Relaxed crystal structures

SrAl2Te4 (P4/nbm), relaxed in r2SCAN+rVV10:
{"group": "P4/nbm", "origin": 2, "cell": {"a": 8.291, "c": 6.71}, "sites": [["Sr", "2a", 0.25, 0.25, 0], ["Al", "2c", 0.75, 0.25, 0], ["Al", "2d", 0.75, 0.25, 0.5], ["Te", "8m", 0.077, 0.923, 0.2495]]}
